Relaxed point defects in MoK2O4 (C2/m)

Each is one defect in a periodic cell, named by the atoms that it adds and removes. Nearby atoms may have rearranged, and its site needn't be the most stable one. Unless it was free, the lattice is the bulk crystal's, which may come from another functional.

Tc in place of one Mo atom (K32Mo15O64Tc, charge +1), relaxed in r2SCAN+rVV10:
112
Lattice="12.2626 0 0.1167 3.1823 11.9386 -6.6944 -3.1823 11.9386 6.6944" pbc="T T T"
Tc 4.628 11.948 -5.18
K 8.759 11.938 -5.044
K 6.649 8.849 -4.919
K 12.682 11.941 -4.879
O 3.143 11.959 -4.333
O 9.222 8.968 -4.245
O 9.222 14.924 -4.246
O 5.955 11.957 -4.095
O 12.15 8.954 -4.044
O 12.15 14.936 -4.044
O 3.34 9.083 -2.557
O 3.34 14.787 -2.557
O 9.452 5.984 -2.49
O 9.461 11.932 -2.465
O 9.452 17.878 -2.492
O 12.393 5.958 -2.265
O 6.269 9.063 -2.333
O 12.4 11.93 -2.262
O 6.27 14.803 -2.333
O 12.392 17.903 -2.266
K 2.758 5.993 -1.69
K 2.757 17.879 -1.69
K 8.885 8.963 -1.621
K 2.725 11.936 -1.64
K 8.887 14.908 -1.623
K 12.913 3.039 -1.517
K 6.786 5.976 -1.542
Mo 4.733 9.021 -1.453
K 12.913 8.951 -1.474
K 6.822 11.938 -1.477
Mo 4.733 14.849 -1.453
K 12.912 14.925 -1.474
K 6.787 17.9 -1.543
K 12.913 20.838 -1.517
Mo 4.715 2.971 -1.421
Mo 10.849 5.974 -1.397
Mo 10.864 11.933 -1.377
Mo 10.848 17.893 -1.398
Mo 4.715 20.896 -1.421
O 4.631 7.557 -0.474
O 4.633 16.314 -0.475
O 4.585 1.555 -0.369
O 4.628 4.429 -0.432
O 10.75 4.532 -0.386
O 10.763 7.406 -0.371
O 4.641 10.429 -0.401
O 10.772 10.498 -0.359
O 4.642 13.441 -0.401
O 10.774 13.371 -0.362
O 10.763 16.464 -0.369
O 10.75 19.338 -0.39
O 4.628 19.439 -0.43
O 4.585 22.313 -0.371
O 10.852 1.427 -0.295
O 10.85 22.441 -0.288
O 1.548 1.395 0.521
O 7.661 1.559 0.543
O 7.65 4.439 0.543
O 1.509 4.492 0.498
O 1.522 7.38 0.477
O 7.631 7.542 0.538
O 1.535 10.505 0.487
O 1.536 13.378 0.483
O 7.633 16.342 0.534
O 1.522 16.503 0.481
O 1.51 19.39 0.494
O 7.649 19.445 0.547
O 7.661 22.324 0.541
O 1.544 22.483 0.545
O 7.648 10.414 0.556
O 7.649 13.469 0.558
Mo 1.422 5.947 1.497
Mo 1.427 11.943 1.502
Mo 1.423 17.94 1.497
Mo 7.568 3.001 1.561
K -0.689 3.096 1.62
K 5.502 6.018 1.632
K -0.631 8.957 1.597
Mo 7.548 8.974 1.564
K -0.63 14.92 1.596
Mo 7.55 14.912 1.563
K 5.503 17.858 1.633
K -0.69 20.779 1.62
Mo 7.568 20.885 1.562
K 5.492 11.939 1.718
K 3.466 3.092 1.775
K 9.518 6.019 1.796
K 3.396 8.95 1.753
K 9.532 11.939 1.83
K 3.397 14.931 1.753
K 9.518 17.863 1.796
O -0.113 5.949 2.379
O 6.014 8.98 2.446
O -0.124 11.946 2.352
O 6.016 14.912 2.446
O -0.112 17.945 2.379
O 2.823 5.94 2.587
O 8.954 8.965 2.648
O 2.805 11.944 2.618
O 8.956 14.925 2.647
O 2.824 17.953 2.586
O 0.137 8.968 4.177
O 0.137 14.896 4.177
O 6.334 11.929 4.289
O 3.071 8.992 4.401
O 3.071 14.87 4.401
O 9.276 11.926 4.496
K -0.377 11.933 4.941
K 5.711 8.985 5.075
K 5.712 14.887 5.075
K 3.615 11.937 5.161
Mo 7.738 11.932 5.372

Tc in place of one Mo atom (K32Mo15O64Tc, charge -1), relaxed in r2SCAN+rVV10:
112
Lattice="12.2626 0 0.1167 3.1823 11.9386 -6.6944 -3.1823 11.9386 6.6944" pbc="T T T"
Tc 4.595 11.942 -5.097
K 8.739 11.94 -5.079
K 2.518 9.044 -5.049
K 2.519 14.834 -5.05
K 6.586 9.016 -4.942
K 12.664 11.941 -4.906
K 6.587 14.865 -4.941
O 2.892 11.944 -4.492
O 6.264 11.94 -4.394
O 9.199 8.932 -4.242
O 9.199 14.953 -4.242
O 12.114 8.937 -4.023
O 12.113 14.948 -4.023
O 9.442 5.952 -2.459
O 3.262 8.904 -2.475
O 9.444 11.936 -2.468
O 3.263 14.974 -2.475
O 9.443 17.92 -2.459
O 6.224 8.943 -2.322
O 6.225 14.931 -2.321
O 12.38 5.958 -2.244
O 12.366 11.935 -2.248
O 12.38 17.912 -2.244
K 2.757 11.937 -1.833
K 2.731 5.978 -1.656
K 6.699 11.939 -1.722
K 2.732 17.897 -1.656
K 8.851 8.958 -1.622
K 8.851 14.918 -1.622
Mo 4.719 2.999 -1.458
K 6.766 5.987 -1.528
K 12.895 8.959 -1.459
K 12.896 14.918 -1.459
K 6.767 17.891 -1.528
Mo 4.72 20.877 -1.458
K 12.911 2.926 -1.38
Mo 10.844 5.961 -1.367
Mo 4.695 8.946 -1.433
Mo 10.834 11.937 -1.37
Mo 4.695 14.931 -1.433
Mo 10.844 17.913 -1.367
K 12.91 20.951 -1.381
O 4.674 1.557 -0.453
O 4.678 22.319 -0.452
O 10.694 1.447 -0.412
O 4.635 4.431 -0.429
O 10.748 7.404 -0.355
O 4.635 7.517 -0.397
O 4.604 10.392 -0.43
O 10.741 10.496 -0.353
O 10.74 13.379 -0.354
O 4.602 13.484 -0.43
O 4.637 16.36 -0.397
O 10.748 16.47 -0.354
O 4.635 19.445 -0.429
O 10.692 22.429 -0.409
O 10.749 4.53 -0.345
O 10.75 19.344 -0.346
O 7.638 1.584 0.536
O 1.508 4.574 0.492
O 1.495 7.432 0.513
O 7.634 10.397 0.541
O 1.48 10.503 0.509
O 1.481 13.381 0.508
O 7.634 13.485 0.542
O 1.495 16.451 0.514
O 1.508 19.309 0.49
O 7.639 22.299 0.535
O 7.64 4.458 0.556
O 7.646 7.523 0.564
O 7.648 16.359 0.564
O 7.641 19.425 0.557
O 1.439 1.605 0.779
O 1.436 22.277 0.78
Mo 1.409 5.989 1.529
Mo 1.41 11.942 1.526
Mo 1.409 17.895 1.529
Mo 7.545 3.014 1.567
K -0.663 8.962 1.63
Mo 7.542 8.969 1.571
K 5.494 11.941 1.607
K -0.663 14.919 1.63
Mo 7.542 14.914 1.571
Mo 7.545 20.87 1.567
K 5.471 5.967 1.671
K 3.386 8.971 1.731
K 3.386 14.912 1.731
K 5.472 17.914 1.671
K 9.536 5.974 1.827
K 9.531 11.94 1.833
K 9.536 17.908 1.827
O -0.126 5.99 2.413
O 5.997 8.968 2.435
O 5.998 14.917 2.435
O -0.126 17.898 2.412
O -0.099 11.944 2.452
O 2.817 5.992 2.612
O 2.842 11.943 2.577
O 2.817 17.894 2.612
O 8.931 8.98 2.675
O 8.932 14.904 2.676
O 0.108 8.955 4.185
O 6.264 11.936 4.164
O 0.108 14.923 4.184
O 3.06 8.916 4.331
O 3.059 14.958 4.331
O 9.2 11.934 4.448
K 5.675 8.933 5.06
K 3.608 11.939 5.14
K 5.675 14.943 5.06
K -0.514 11.937 5.241
Mo 7.64 11.936 5.291

Tc in place of one Mo atom (K32Mo15O64Tc, atomic moments summing to 0.9 μB), relaxed in r2SCAN+rVV10:
112
Lattice="12.2626 0 0.1167 3.1823 11.9386 -6.6944 -3.1823 11.9386 6.6944" pbc="T T T"
Tc 4.599 11.942 -5.161
K 8.686 11.939 -5.051
K 6.582 8.946 -4.949
K 12.691 11.94 -4.907
K 6.582 14.929 -4.95
O 3.023 11.953 -4.374
O 9.193 8.952 -4.246
O 6.061 11.948 -4.168
O 9.194 14.929 -4.247
O 12.128 8.953 -4.036
O 12.128 14.928 -4.037
O 9.454 5.967 -2.479
O 3.319 8.96 -2.537
O 9.451 11.937 -2.481
O 3.319 14.916 -2.537
O 9.454 17.907 -2.479
O 12.392 5.966 -2.268
O 6.257 8.96 -2.326
O 12.389 11.936 -2.273
O 6.258 14.915 -2.326
O 12.392 17.906 -2.268
K 2.742 5.97 -1.675
K 2.737 11.939 -1.695
K 2.742 17.903 -1.676
K 8.874 8.952 -1.619
K 6.781 11.938 -1.551
K 8.874 14.924 -1.62
Mo 4.722 2.985 -1.451
K 12.912 2.978 -1.467
K 6.781 5.972 -1.535
K 12.91 8.952 -1.475
K 12.91 14.923 -1.476
K 6.781 17.904 -1.535
Mo 4.722 20.889 -1.451
K 12.912 20.899 -1.464
Mo 10.855 5.968 -1.39
Mo 4.721 8.957 -1.449
Mo 10.853 11.937 -1.393
Mo 4.721 14.92 -1.448
Mo 10.855 17.908 -1.391
O 10.76 1.439 -0.377
O 4.627 1.549 -0.43
O 4.63 4.423 -0.432
O 10.761 4.532 -0.371
O 10.761 7.406 -0.372
O 4.628 7.52 -0.43
O 4.626 10.397 -0.435
O 10.76 10.501 -0.374
O 10.76 13.375 -0.374
O 4.626 13.479 -0.435
O 4.628 16.356 -0.43
O 10.761 16.47 -0.372
O 10.76 19.344 -0.371
O 4.63 19.452 -0.432
O 4.625 22.325 -0.429
O 10.76 22.438 -0.375
O 7.637 1.555 0.548
O 1.508 4.536 0.492
O 1.506 7.41 0.495
O 7.638 10.394 0.55
O 1.502 10.503 0.495
O 1.502 13.376 0.495
O 7.638 13.484 0.549
O 1.505 16.467 0.495
O 1.507 19.341 0.491
O 7.637 22.324 0.548
O 1.495 1.479 0.573
O 7.639 4.43 0.551
O 7.638 7.521 0.552
O 7.638 16.358 0.551
O 7.639 19.449 0.551
O 1.489 22.393 0.591
Mo 1.413 5.971 1.513
Mo 1.413 11.939 1.516
Mo 1.412 17.906 1.513
K -0.646 2.981 1.601
Mo 7.546 2.992 1.568
K -0.649 8.956 1.601
Mo 7.543 8.958 1.571
K -0.649 14.922 1.6
Mo 7.543 14.921 1.57
K -0.647 20.894 1.601
Mo 7.546 20.887 1.569
K 5.485 5.974 1.656
K 3.391 8.959 1.74
K 5.488 11.939 1.653
K 3.391 14.919 1.74
K 5.485 17.904 1.656
K 9.526 5.975 1.799
K 9.528 11.939 1.801
K 9.526 17.904 1.799
O -0.123 5.974 2.392
O 6.005 8.959 2.446
O -0.12 11.941 2.403
O 6.005 14.922 2.445
O -0.124 17.907 2.392
O 2.814 5.975 2.602
O 2.819 11.94 2.598
O 2.814 17.905 2.602
O 8.942 8.961 2.662
O 8.942 14.92 2.661
O 0.135 8.951 4.16
O 6.274 11.936 4.211
O 0.135 14.922 4.159
O 3.076 8.952 4.367
O 9.215 11.935 4.431
O 3.077 14.921 4.367
K 5.692 8.951 5.074
K -0.453 11.937 5.057
K 5.693 14.925 5.073
K 3.599 11.938 5.155
Mo 7.674 11.938 5.304

Tc in place of one Mo atom (K16Mo7O32Tc, charge +1), loosely relaxed in HSE06:
56
Lattice="3.1823 5.9693 -6.6944 3.1823 -5.9693 -6.6944 -9.0803 0 -6.8111" pbc="T T T"
Tc -1.286 0.003 -18.675
O -2.755 0.019 -17.841
O 0.022 0.013 -17.6
K -3.186 -0.001 -15.16
K 0.93 0.001 -14.985
O -1.28 -1.537 -13.961
O -1.281 1.538 -13.962
O -4.363 -4.6 -12.966
O -4.396 -1.439 -13.005
O -4.395 1.431 -13.009
O 1.736 -1.561 -12.934
O 1.735 1.562 -12.933
O -4.372 4.584 -12.935
Mo -4.498 -0.002 -12.01
Mo 1.64 -2.991 -11.933
K -6.63 -2.871 -11.906
K -0.403 -0.001 -11.851
K -6.627 2.87 -11.907
Mo 1.639 2.992 -11.932
K -2.446 -2.87 -11.743
K 3.588 0.001 -11.717
K -2.447 2.863 -11.742
O -6.029 -0.001 -11.158
O 0.124 -2.999 -11.053
O 0.124 3.001 -11.053
O 3.03 -3.001 -10.857
O -3.124 -0.001 -10.916
O 3.029 3 -10.855
O -5.757 -3.038 -9.372
O -5.756 3.044 -9.373
O 0.382 0.001 -9.318
O -2.859 -3.013 -9.147
O 3.294 0 -9.102
O -2.858 3.018 -9.149
K -6.292 -0.001 -8.579
K -0.208 -3.002 -8.43
K -2.286 0 -8.358
K -0.207 3.002 -8.431
Mo -4.38 -3.009 -8.276
K 3.816 -2.944 -8.328
K 3.817 2.945 -8.326
Mo -4.379 3.012 -8.278
Mo 1.763 0.001 -8.237
O -4.506 -1.584 -7.265
O -4.506 1.586 -7.268
O 1.749 -4.551 -7.157
O 1.668 -1.423 -7.229
O 1.669 1.425 -7.23
O 1.749 4.553 -7.156
O -1.456 -1.559 -6.253
O -1.457 1.56 -6.254
K -3.542 0.001 -5.173
K 0.409 0.002 -5.014
O -2.755 0 -2.562
O 0.161 0 -2.351
Mo -1.364 0.001 -1.486

Tc in place of one Mo atom (K16Mo7O32Tc, atomic moments summing to 0.9 μB), relaxed in HSE06:
56
Lattice="3.1823 5.9693 -6.6944 3.1823 -5.9693 -6.6944 -9.0803 0 -6.8111" pbc="T T T"
Tc -1.302 0.003 -18.658
O -2.859 0.012 -17.874
O 0.138 0.008 -17.665
K -3.171 0 -15.21
K 0.896 0 -15.057
O -1.273 -1.552 -13.959
O -1.274 1.552 -13.961
O -4.392 -1.424 -12.996
O -4.391 1.42 -13.001
O -4.401 -4.51 -12.922
O 1.741 -1.562 -12.94
O 1.739 1.563 -12.94
O -4.408 4.504 -12.904
Mo -4.479 0 -11.986
K -6.555 -2.993 -11.911
Mo 1.65 -2.987 -11.931
K -0.42 0 -11.859
K -6.556 2.99 -11.91
Mo 1.65 2.988 -11.931
K -2.493 -2.983 -11.76
K -2.494 2.98 -11.76
K 3.618 0.001 -11.719
O 0.131 -2.987 -11.058
O -5.993 0.002 -11.101
O 0.13 2.989 -11.058
O -3.087 0.002 -10.913
O 3.034 -2.988 -10.849
O 3.034 2.986 -10.848
O -5.755 -3.004 -9.353
O -5.755 3.011 -9.353
O 0.384 0 -9.3
O -2.846 -2.994 -9.147
O 3.29 -0.001 -9.095
O -2.846 2.999 -9.147
K -6.361 -0.001 -8.462
K -0.218 -2.985 -8.44
K -2.291 0 -8.354
K -0.218 2.985 -8.44
Mo -4.367 -2.994 -8.275
K 3.84 -2.989 -8.281
Mo -4.367 2.996 -8.276
K 3.84 2.991 -8.28
Mo 1.77 0 -8.22
O -4.464 -1.566 -7.271
O -4.464 1.567 -7.275
O 1.677 -4.543 -7.216
O 1.677 -1.424 -7.21
O 1.679 1.424 -7.212
O 1.676 4.545 -7.214
O -1.439 -1.558 -6.246
O -1.44 1.559 -6.246
K -3.596 0 -5.178
K 0.463 0.001 -5.011
O -2.795 0 -2.609
O 0.115 -0.002 -2.391
Mo -1.411 0 -1.526

Tc in place of one Mo atom (K16Mo7O32Tc, charge -1), loosely relaxed in HSE06:
56
Lattice="3.1823 5.9693 -6.6944 3.1823 -5.9693 -6.6944 -9.0803 0 -6.8111" pbc="T T T"
Tc -1.319 0.002 -18.611
O -2.999 0.001 -17.981
O 0.326 0.001 -17.886
K -3.172 -0.001 -15.332
K 0.823 0 -15.242
O -1.282 -1.549 -13.975
O -1.284 1.55 -13.979
O 1.714 -1.574 -12.967
O -4.413 -1.404 -12.985
O -4.41 1.408 -12.987
O 1.713 1.575 -12.967
O -4.473 -4.372 -12.717
O -4.478 4.375 -12.717
Mo -4.462 0.002 -11.959
K -6.563 -3.084 -11.852
Mo 1.653 -2.982 -11.932
K -0.433 0.001 -11.902
Mo 1.654 2.982 -11.932
K -6.566 3.08 -11.851
K -2.499 -3.048 -11.778
K -2.5 3.053 -11.777
K 3.583 0 -11.719
O 0.132 -2.995 -11.066
O 0.132 2.996 -11.067
O -5.939 0.004 -11.006
O -3.028 0.002 -10.932
O 3.016 -2.935 -10.826
O 3.017 2.933 -10.826
O -5.813 -2.954 -9.294
O 0.363 0.001 -9.296
O -5.813 2.963 -9.294
O -2.875 -3.006 -9.181
O -2.875 3.007 -9.18
O 3.26 -0.001 -9.084
K -0.249 -2.98 -8.456
K -0.249 2.979 -8.457
K -2.304 0 -8.363
Mo -4.381 -2.988 -8.28
K -6.413 -0.001 -8.26
Mo -4.382 2.991 -8.28
K 3.828 -3.02 -8.185
Mo 1.748 -0.001 -8.207
K 3.828 3.021 -8.186
O -4.403 -1.565 -7.273
O -4.407 1.566 -7.275
O 1.606 -4.531 -7.243
O 1.655 -1.424 -7.197
O 1.657 1.424 -7.199
O 1.604 4.532 -7.241
O -1.391 -1.55 -6.226
O -1.393 1.55 -6.226
K -3.554 0.001 -5.2
K 0.53 0.002 -4.969
O -2.798 -0.001 -2.641
O 0.102 -0.002 -2.366
Mo -1.442 -0.001 -1.525
